Relaxed structures: amorphous Hf70Al23Ta7 oxide

A learned potential made each cell by melting and quenching, and DFT then relaxed it at 0 K.

A cell of the glass, with its volume free (Al8Hf24O65Ta2), relaxed in r2SCAN+rVV10:
99
Lattice="10.4833 0 0 0 10.4833 0 0 0 10.4833" pbc="T T T"
Hf 8.67 0.7 0.159
O 5.455 2.508 0.295
O 2.888 3.067 0.355
Hf 9.133 7.411 0.399
Hf 1.843 7.711 0.405
O 4.129 0.386 0.595
Al 1.076 2.41 0.641
O 4.591 5.247 0.818
O 0.08 0.871 1.029
O 8.519 2.533 1.033
O 8.57 9.261 1.128
O 7.202 4.669 1.362
Hf 2.545 4.984 1.489
O 0.861 3.842 1.643
O 0.15 6.895 1.617
O 5.58 7.569 1.563
O 2.111 9.311 1.79
Hf 4.093 2.083 1.855
Hf 4.289 9.257 1.895
O 2.794 6.857 2.163
O 1.964 1.726 2.34
O 8.205 6.869 2.276
O 6.232 9.882 2.52
Hf 6.148 5.961 2.602
Hf 0.931 0.067 2.701
Hf 7.759 3.215 2.731
O 5.808 2.506 2.889
Hf 7.842 8.803 2.965
O 3.346 3.699 3.099
O 4.181 0.55 3.168
O 9.576 4.007 3.441
O 7.794 1.243 3.522
Al 5.952 0.824 3.609
Hf 1.175 3.285 3.592
O 1.36 5.301 3.642
O 9.57 9.944 3.586
Hf 9.859 6.058 3.653
O 3.86 8.46 3.828
O 7.108 4.727 4.037
O 4.547 5.665 3.957
O 6.475 7.537 4.038
O 0.238 1.652 4.326
Hf 2.729 6.826 4.255
O 0.813 7.482 4.418
O 8.863 7.854 4.6
Al 9.06 1.124 4.712
O 1.409 9.93 4.737
Ta 4.149 4.06 5.086
O 5.978 10.281 5.129
Hf 5.262 8.436 5.246
O 2.533 2.75 5.261
Ta 10.286 8.883 5.281
O 5.259 2.521 5.493
O 9.377 5.503 5.629
O 8.284 2.425 5.755
O 2.877 5.31 5.847
Hf 1.636 1.034 6.038
Hf 7.631 4.44 5.988
O 9.641 0.125 6.122
O 3.297 7.765 6.27
O 3.53 0.245 6.402
O 5.497 4.88 6.408
Hf 5.393 1.025 6.813
O 10.406 8.026 7.003
O 0.488 2.301 7.126
O 7.514 6.154 7.138
O 5.73 7.983 7.164
O 7.217 0.307 7.393
Hf 8.958 1.771 7.611
Hf 9.391 6.246 7.704
O 1.427 10.125 7.711
O 8.699 3.933 7.816
O 0.671 5.239 7.796
Hf 2.557 5.982 7.812
Hf 3.217 9.154 7.78
Al 5.965 6.137 7.972
Al 1.022 3.55 8.272
O 2.782 3.913 8.256
O 4.909 2.102 8.433
Al 10.428 9.213 8.464
O 4.891 10.069 8.515
O 2.067 7.76 8.647
Hf 6.864 9.068 8.577
O 8.724 8.175 8.718
O 4.336 6.021 8.781
O 9.556 0.22 8.897
O 6.324 4.581 9.05
O 7.859 2.062 9.249
Hf 4.456 3.815 9.521
O 6.392 7.269 9.521
O 0.234 2.885 9.658
O 9.06 5.726 9.727
Al 5.303 0.919 9.845
Hf 7.988 3.959 9.962
O 0.207 8.553 10.107
O 6.78 10.381 10.137
O 2.08 5.791 10.223
Al 4.927 6.879 10.462
O 3.786 8.263 10.481

A cell of the glass, with its volume free (Al7Hf23O64Ta3), relaxed in r2SCAN+rVV10:
97
Lattice="10.9575 0 0 0 10.9575 0 0 0 10.9575" pbc="T T T"
O 1.318 3.313 0.14
O 9.02 3.188 0.227
O 6.88 4.613 0.387
Al 7.579 6.224 0.415
O 10.497 8.246 0.4
O 6.787 7.825 0.573
Hf 1.195 1.214 0.711
O 2.355 10.074 0.723
Hf 10.558 4.209 0.986
Al 5.138 7.788 1.143
O 5.03 0.428 1.155
O 8.955 5.814 1.448
O 8.418 1.165 1.482
O 10.757 0.038 1.7
Hf 7.263 3.045 1.722
Al 10.293 9.314 1.733
O 4.734 6.235 1.82
Hf 6.871 10.603 1.871
O 0.217 2.453 2.002
O 5.217 3.184 1.983
O 2.593 1.242 2.3
O 5.248 9.166 2.261
Hf 3.556 10.364 2.327
O 8.546 9.514 2.377
Al 9.828 1.508 2.591
O 8.988 3.224 2.913
O 0.059 5.118 2.853
O 6.974 4.715 3.018
Ta 4.997 4.833 3.001
O 6.756 1.187 3.149
O 3.075 4.283 3.278
O 10.804 8.765 3.348
Hf 8.878 5.249 3.452
O 2.619 9.302 3.838
O 4.278 0.354 4.028
Hf 3.12 2.238 3.964
Hf 1.443 5.05 4.233
O 10.174 0.908 4.273
O 8.623 7.16 4.268
Hf 8.868 9.076 4.331
O 5.197 5.795 4.593
O 4.833 2.804 4.753
O 1.378 3.16 4.825
Hf 1.119 8.209 4.799
O 2.625 6.678 4.915
Hf 6.089 1.251 5.032
O 7.282 10.076 5.092
O 0.2 6.364 5.194
O 2.181 0.953 5.401
O 8.803 4.883 5.443
Ta 0.305 1.618 5.605
Al 4.286 6.81 5.633
Hf 3.43 10.203 5.573
O 4.63 8.541 5.804
O 10.173 8.793 5.874
O 7.419 2.27 5.976
Hf 9.482 6.68 6.326
O 1.709 9.339 6.329
O 10.313 2.948 6.432
O 5.089 0.066 6.463
O 7.664 7.639 6.722
Hf 6.345 9.371 6.822
Hf 8.429 3.543 7.039
O 10.842 0.481 7.151
O 4.836 6.245 7.226
O 8.879 5.518 7.827
Hf 0.083 9.427 7.759
O 10.934 7.361 7.896
O 1.323 2.62 8.145
Hf 6.861 6.222 8.074
O 6.827 4.132 8.234
O 7.321 10.366 8.184
O 3.037 8.373 8.434
Al 10.793 1.776 8.452
O 9.068 2.26 8.527
O 6.027 8.146 8.594
Hf 3.991 6.737 9.041
O 9.489 9.155 9.037
O 1.331 10.12 9.143
O 2.641 5.381 9.195
O 4.526 10.604 9.299
Hf 2.438 3.447 9.511
Hf 7.564 9.019 9.645
O 4.486 3.223 9.665
O 5.649 5.816 9.704
O 8.19 6.879 9.778
Hf 10.228 7.073 9.795
Ta 3.012 9.634 9.842
Al 6.077 4.011 9.862
O 10.663 1.128 10.118
O 2.821 1.394 10.347
Hf 8.61 1.415 10.345
Hf 4.821 1.3 10.369
O 10.912 5.397 10.401
O 6.679 2.262 10.477
O 3.959 8.073 10.79
O 7.402 10.6 10.855

A cell of the glass, with its volume free (Al8Hf24O65Ta2), relaxed in r2SCAN+rVV10:
99
Lattice="10.5592 0 0 0 10.5592 0 0 0 10.5592" pbc="T T T"
Hf 1.251 9.556 0.237
Hf 8.247 5.891 0.323
Hf 0.992 6.172 0.596
Hf 7.954 9.388 0.588
Hf 4.689 9.901 0.649
O 4.104 3.976 0.719
O 4.516 7.848 1.077
Hf 4.991 5.869 1.21
O 8.336 3.737 1.366
O 2.867 5.951 1.522
O 8.157 0.793 1.636
O 1.159 7.949 1.744
O 0.913 4.389 1.81
O 2.95 9.79 1.78
Al 2.688 4.01 1.928
O 9.674 6.145 1.904
O 6.966 6.383 1.908
O 0.564 0.063 2.12
O 5.287 0.942 2.126
Hf 6.582 2.462 2.055
O 2.521 2.304 2.199
O 6.386 9.309 2.161
O 9.032 8.881 2.277
O 5.731 4.194 2.707
Hf 3.07 7.888 2.706
Ta 9.42 0.332 2.999
Hf 2.419 0.689 3.146
Hf 9.84 4.157 3.103
O 4.732 6.635 3.233
O 9.633 2.144 3.296
Hf 10.333 7.573 3.37
Hf 6.759 7.688 3.37
O 3.234 4.44 3.647
O 6.976 1.912 3.912
O 1.762 6.936 3.941
Hf 5.892 0.104 4.018
O 2.746 9.274 4.253
Ta 4.979 4.929 4.353
O 8.137 10.289 4.423
O 4.067 1.064 4.456
O 8.248 4.271 4.545
O 10.254 5.815 4.48
O 8.457 7.592 4.521
O 0.656 3.604 4.629
O 5.51 8.724 4.639
O 10.548 9.158 4.649
O 1.219 0.961 4.777
O 6.439 6.186 4.897
Hf 1.789 5.24 4.967
Al 7.375 2.904 5.309
O 5.623 3.475 5.502
Al 1.229 2.405 5.781
O 3.932 5.803 5.781
Hf 8.492 5.92 5.828
Hf 1.643 9.704 5.898
O 6.012 0.671 5.986
Hf 8.851 9.252 6.092
O 2.762 3.38 6.179
Hf 4.357 1.914 6.28
Hf 5.433 7.383 6.471
O 8.17 2.682 6.795
O 6.991 8.61 6.767
O 2.605 0.839 6.924
O 1.533 5.665 6.872
O 9.554 7.504 6.881
O 10.491 10.187 6.936
O 9.66 5.024 7.24
O 6.879 6.045 7.25
O 1.862 8.258 7.331
O 0.404 2.34 7.413
O 4.544 9.086 7.386
Hf 6.162 10.274 7.83
O 8.162 10.49 7.758
Al 9.294 3.439 7.87
Hf 3.145 4.948 7.905
O 5.076 1.433 8.119
O 4.23 6.738 8.135
Hf 0.293 6.62 8.187
Al 1.906 1.698 8.332
O 5.014 4.085 8.275
Al 3.294 8.261 8.373
Hf 9.847 0.54 8.614
Al 6.417 5.06 8.586
O 2.745 3.096 8.881
O 7.937 4.32 9.149
O 1.213 0.536 9.402
O 9.373 2.342 9.356
O 2.014 5.755 9.362
Hf 4.547 2.606 9.807
O 0.628 7.903 9.83
O 10.046 5.602 9.865
O 3.077 9.071 9.891
O 6.308 9.905 9.917
O 6.192 5.725 10.186
O 8.177 7.695 10.227
Al 8.12 3.009 10.315
O 9.662 10.052 10.287
O 3.834 0.948 10.42
O 6.502 2.396 10.533

A cell of the glass, with its volume free (Al8Hf24O65Ta2), relaxed in r2SCAN+rVV10:
99
Lattice="10.6209 0 0 0 10.6209 0 0 0 10.6209" pbc="T T T"
Hf 10.088 6.02 0.009
O 3.494 9.436 0.239
O 4.212 1.724 0.362
O 2.055 3.662 0.409
O 8.057 5.632 0.419
O 1.431 1.085 0.463
Hf 8.158 1.146 0.717
O 8.584 9.639 0.682
O 9.652 2.91 0.962
Hf 6.465 4.467 0.962
Hf 7.72 7.683 1.002
Hf 4.503 7.76 0.964
Al 3.708 3.25 1.284
O 3.156 6.055 1.377
Hf 3.092 0.418 1.468
O 9.785 7.625 1.51
O 5.895 6.337 1.615
Hf 10.604 9.538 1.88
O 10.534 5.367 2.054
O 9.621 0.72 2.227
O 6.187 8.648 2.328
O 7.641 3.629 2.394
O 2.869 2.246 2.52
O 5.166 3.498 2.495
O 7.084 0.733 2.727
O 1.602 10.419 2.747
Hf 9.597 3.773 2.827
O 3.662 8.113 2.841
O 7.932 6.906 2.999
O 1.14 7.952 2.961
O 4.177 10.531 3.094
Hf 2.559 6.401 3.242
Al 6.207 7.029 3.336
Hf 9.902 6.966 3.482
Al 8.677 0.395 3.682
O 9.589 9.279 3.722
Hf 6.565 2.547 3.768
O 0.312 2.813 3.939
O 2.891 4.497 3.998
Hf 5.938 9.894 3.983
O 4.857 6.106 4.062
Hf 2.598 9.39 4.161
O 8.58 2.179 4.376
Hf 2.246 2.605 4.378
O 9.122 5.089 4.363
O 0.901 6.074 4.593
Al 4.52 4.525 4.759
O 5.66 1.157 4.949
O 6.255 7.999 4.865
O 2.856 7.413 5.12
O 7.794 10.238 5.064
O 6.264 3.974 5.172
O 2.468 0.694 5.352
Al 10.044 2.464 5.532
O 0.965 9.03 5.549
O 4.344 9.505 5.466
O 3.91 2.95 5.64
O 9.633 7.441 5.785
O 10.258 0.758 5.959
Hf 4.714 7.431 6.026
Hf 9.433 9.518 6.045
Ta 1.139 7.188 6.173
O 1.199 2.876 6.253
Hf 9.04 5.466 6.305
Hf 4.331 0.772 6.403
O 4.505 5.3 6.51
O 9.497 3.578 6.81
Al 6.121 4.541 6.877
Hf 1.402 0.751 7.243
O 0.254 5.705 7.195
O 7.327 5.689 7.192
Al 3.663 3.56 7.347
O 2.358 7.421 7.57
O 5.335 8.185 7.675
O 3.321 1.869 7.835
Al 0.62 3.932 7.755
O 8.235 9.447 7.825
O 0.205 9.703 7.844
O 5.604 0.448 7.916
O 5.425 3.37 7.965
O 2.783 10.07 7.971
O 2.421 4.434 8.217
O 0.716 2.172 8.528
Hf 6.443 9.379 8.718
Hf 2.329 8.588 9.285
Hf 9.642 9.522 9.448
Hf 5.473 1.889 9.457
O 10.594 4.355 9.496
O 9.098 7.562 9.72
O 3.787 7.14 9.761
O 9.561 0.962 9.929
Hf 2.775 5.39 10.015
O 1.256 6.728 10.011
O 6.64 0.341 10.145
O 6.215 8.213 10.345
Ta 0.484 2.506 10.403
O 6.973 2.777 10.499
O 0.733 9.265 10.51
O 4.602 4.271 10.615

A cell of the glass, with its volume free (Al7Hf23O64Ta3), relaxed in r2SCAN+rVV10:
97
Lattice="10.6733 0 0 0 10.6733 0 0 0 10.6733" pbc="T T T"
O 7.555 1.027 0.006
O 1.818 1.595 0.12
O 1.566 9.233 0.059
O 2.487 4.171 0.188
Ta 3.293 5.992 0.201
O 4.111 7.85 0.377
O 4.587 2.606 0.458
O 6.431 9.509 0.464
Hf 8.984 6.765 0.7
O 10.179 0.425 0.976
O 9.157 3.047 1.074
Hf 8.345 10.062 1.103
Hf 5.966 7.473 1.254
Hf 5.828 4.114 1.411
O 7.332 5.559 1.595
O 1.847 6.462 1.575
Al 1.561 8.273 1.628
Hf 2.943 2.562 1.731
O 4.71 5.811 1.678
O 7.854 8.191 2.06
O 10.542 8.374 2.106
Hf 10.125 1.989 2.343
O 1.149 3.409 2.325
O 9.85 5.625 2.308
Al 0.894 5.226 2.613
O 8.357 0.669 2.787
O 6.985 3.322 2.834
O 5.325 8.624 2.795
O 4.3 3.442 2.919
O 2.304 9.135 2.983
O 2.962 1.252 3.302
O 5.42 0.87 3.479
Hf 8.189 4.929 3.455
O 0.377 0.593 3.573
Hf 4.126 9.951 3.747
O 9.549 3.114 3.896
O 6.908 6.365 3.91
Hf 0.081 9.226 3.896
Hf 7.2 1.737 4.099
Hf 6.973 8.289 4.082
O 1.548 5.425 4.223
Al 4.291 2.284 4.334
O 8.881 8.95 4.522
Hf 1.6 1.13 5.036
O 0.302 7.597 4.967
O 9.332 5.54 5.187
O 5.477 9.277 5.162
O 7.637 3.573 5.3
O 5.6 2.177 5.536
O 2.859 2.725 5.465
O 3.188 10.614 5.47
O 2.781 7.876 5.691
O 8.175 1.077 5.815
Ta 1.707 6.375 5.844
Hf 9.666 3.647 5.858
O 0.81 10.108 5.889
O 7.284 7.734 6.028
Hf 9.252 7.413 6.119
O 0.165 1.937 6.301
O 3.079 5.336 6.627
Al 2.472 9.376 6.577
Al 2.379 3.767 6.797
O 0.688 4.461 6.833
Hf 6.964 2.571 7.008
Hf 5.821 8.596 7.091
Hf 9.658 0.433 7.176
O 0.349 6.901 7.375
O 9.415 9.095 7.375
O 4.005 9.29 7.603
O 8.677 3.887 7.677
O 5.906 4.153 7.751
O 8.581 6.47 7.877
O 5.603 6.999 8.143
O 1.688 9.071 8.156
O 8.406 1.538 8.295
O 2.775 3.07 8.399
O 6.735 9.807 8.362
O 5.675 1.669 8.485
Hf 10.176 5.324 8.546
Hf 6.908 5.691 8.843
Hf 10.574 8.514 8.922
O 0.002 0.087 8.959
Hf 4.731 3.303 9.179
O 0.018 3.447 9.389
O 2.62 6.797 9.358
Hf 3.267 8.81 9.414
Ta 6.061 0.143 9.756
Al 1.631 3.04 9.773
Hf 8.604 2.908 9.91
O 8.744 5.075 10.007
O 4.825 5.18 9.959
O 10.599 6.72 10.001
O 4.221 10.498 10.046
O 6.721 3.66 10.177
O 7.144 7.055 10.333
Al 0.783 0.186 10.52
O 9.22 8.787 10.458

A cell of the glass, with its volume free (Al8Hf24O65Ta2), relaxed in r2SCAN+rVV10:
99
Lattice="10.5622 0 0 0 10.5622 0 0 0 10.5622" pbc="T T T"
O 9.784 0.293 0.009
Hf 2.226 4.543 0.083
O 5.387 1.254 0.313
Hf 7.718 4.729 0.362
Hf 8.38 9.247 0.488
O 10.096 8.073 0.595
Ta 0.504 1.598 0.824
Hf 5.171 3.241 0.765
O 4.707 7.751 1.2
Al 3.923 0.65 1.324
O 2.101 0.918 1.344
O 7.243 2.899 1.33
O 0.646 3.522 1.278
O 5.975 5.123 1.421
O 1.619 5.966 1.61
O 3.578 4.353 1.73
Hf 1.191 7.93 1.826
O 7.347 10.542 1.77
O 8.874 5.228 1.995
O 7.805 8.073 2.005
Al 7.878 1.599 2.21
O 9.737 1.563 2.321
Hf 4.479 6.138 2.345
O 4.386 2.106 2.36
Hf 5.981 8.987 2.493
O 4.18 10.011 2.632
Hf 0.236 5 2.698
O 1.022 9.493 3.12
O 10.353 7.183 3.166
Hf 8.104 6.593 3.343
O 2.966 7.561 3.337
O 5.987 7.084 3.421
O 1.685 4.073 3.764
O 7.981 2.115 3.939
Hf 3.547 3.158 3.858
Al 9.663 1.462 4.122
Hf 2.836 9.765 4.107
O 4.034 5.302 4.227
O 2.82 1.245 4.293
O 6.32 9.622 4.286
O 9.191 10.335 4.343
O 10.021 5.071 4.58
O 7.347 5.165 4.568
Hf 10.427 8.748 4.72
O 5.379 3.247 4.893
Al 2.82 6.713 4.947
O 0.225 2.304 5.121
O 8.735 7.541 5.086
Al 7.009 2.708 5.258
Al 0.982 4.17 5.471
O 1.645 8.082 5.462
O 1.16 10.365 5.6
Al 1.728 1.51 5.718
Hf 5.596 5.249 5.677
Hf 7.544 10.064 5.707
O 3.842 9.415 5.794
O 2.527 3.11 5.975
O 2.003 5.604 6.059
O 4.253 6.917 6.095
Hf 8.784 5.579 6.207
O 7.162 1.311 6.328
O 7.509 3.796 6.625
O 10.337 4.339 6.844
O 9.288 9.794 6.778
O 6.91 6.305 6.868
Al 4.868 8.425 6.939
O 6.511 9.071 7.161
Hf 2.194 9.527 7.21
O 4.555 4.428 7.258
O 2.445 1.051 7.377
Hf 3.196 5.891 7.789
O 9.336 6.761 7.802
O 9.547 1.914 7.899
Hf 3.524 2.722 7.923
O 5.304 1.752 8.125
O 2.098 7.613 8.119
O 4.054 9.468 8.234
Hf 7.321 2.583 8.303
Ta 9.52 0.107 8.434
O 2.11 4.225 8.428
O 5.017 7.22 8.422
Hf 7.284 7.49 8.484
O 0.644 9.689 8.552
Hf 10.553 3.765 8.667
O 7.608 0.641 9.012
O 8.871 8.807 9.099
Hf 5.523 0.063 9.305
Hf 0.175 7.568 9.251
O 8.749 3.711 9.483
O 6.291 3.757 9.623
O 0.926 2.26 9.677
O 0.435 5.539 9.73
O 3.369 5.985 9.922
O 3.573 3.046 10.012
Hf 3.837 8.084 9.968
O 7.695 6.496 10.092
O 6.527 8.972 10.056
O 3.927 10.018 10.55
O 1.909 8.17 10.559
